Relaxed point defects in CoNb2N3 (P-62m)

Each is one defect in a periodic cell, named by the atoms that it adds and removes. Nearby atoms may have rearranged, and its site needn't be the most stable one. Unless it was free, the lattice is the bulk crystal's, which may come from another functional.

Zn in place of one Co atom (Co15N48Nb32Zn, net moment 26.6 μB), relaxed in r2SCAN:
96
Lattice="5.1271 -8.8804 0 -10.2542 0 0 0 0 -11.4135" pbc="T T T"
N -0.963 -7.203 -11.408
N 4.141 -7.173 -11.393
N -3.543 -6.137 -11.409
N 1.592 -6.112 -11.408
N -5.757 -4.435 -11.408
N -0.63 -4.445 -11.408
N -3.535 -2.768 -11.408
N 1.584 -2.743 -11.409
N -6.09 -1.677 -11.408
N -0.986 -1.708 -11.393
N -8.282 0 -11.393
N -3.167 0 -11.409
Nb -2.55 -7.391 -9.982
Nb 2.549 -7.393 -9.982
Nb -5.126 -5.904 -9.982
Nb 0 -5.92 -9.984
Nb -5.127 -2.96 -9.984
Nb 0.001 -2.977 -9.982
Nb -7.677 -1.489 -9.982
Nb -2.578 -1.487 -9.982
N -0.966 -7.201 -8.558
N 4.159 -7.203 -8.577
N -3.531 -6.116 -8.562
N 1.592 -6.116 -8.558
N -5.754 -4.437 -8.558
N -0.626 -4.443 -8.558
N -3.535 -2.764 -8.558
N 1.596 -2.764 -8.562
N -6.093 -1.679 -8.558
N -0.968 -1.677 -8.577
N -8.318 0 -8.577
N -3.192 0 -8.562
Co -2.563 -4.44 -8.387
Co 2.564 -4.441 -8.387
Co -5.128 0 -8.387
Co 0 0 -8.364
Nb -2.565 -7.401 -7.132
Nb 2.565 -7.401 -7.132
Nb -5.127 -5.922 -7.132
Nb 0 -5.92 -7.128
Nb -5.127 -2.96 -7.128
Nb 0 -2.959 -7.132
Nb -7.692 -1.479 -7.132
Nb -2.562 -1.48 -7.132
Co -2.564 -4.441 -5.88
Co 2.563 -4.439 -5.88
Co -5.126 0 -5.88
Co 0 0 -5.883
N -0.971 -7.201 -5.699
N 4.157 -7.199 -5.702
N -3.533 -6.119 -5.701
N 1.594 -6.121 -5.699
N -5.75 -4.441 -5.699
N -0.623 -4.439 -5.699
N -3.533 -2.759 -5.699
N 1.594 -2.761 -5.701
N -6.098 -1.68 -5.699
N -0.971 -1.681 -5.702
N -8.313 0 -5.702
N -3.189 0 -5.701
Nb -2.568 -7.4 -4.278
Nb 2.566 -7.404 -4.278
Nb -5.125 -5.924 -4.278
Nb 0 -5.92 -4.281
Nb -5.127 -2.96 -4.281
Nb 0.002 -2.956 -4.278
Nb -7.695 -1.48 -4.278
Nb -2.561 -1.476 -4.278
N -0.97 -7.2 -2.861
N 4.165 -7.215 -2.856
N -3.528 -6.11 -2.856
N 1.594 -6.12 -2.861
N -5.751 -4.44 -2.861
N -0.624 -4.44 -2.861
N -3.534 -2.76 -2.861
N 1.599 -2.77 -2.856
N -6.097 -1.68 -2.861
N -0.962 -1.666 -2.856
N -8.331 0 -2.856
N -3.199 0 -2.856
Co 0 0 -2.823
Co -2.561 -4.435 -2.676
Co 2.566 -4.445 -2.676
Co -5.133 0 -2.676
Nb -2.555 -7.397 -1.431
Nb 2.556 -7.394 -1.431
Nb -5.129 -5.911 -1.431
Nb 0 -5.92 -1.426
Nb -5.127 -2.96 -1.426
Nb -0.002 -2.969 -1.431
Nb -7.682 -1.483 -1.431
Nb -2.571 -1.486 -1.431
Co -2.571 -4.453 -0.171
Co 2.556 -4.428 -0.171
Co -5.113 0 -0.171
Zn 0 0 -0.192
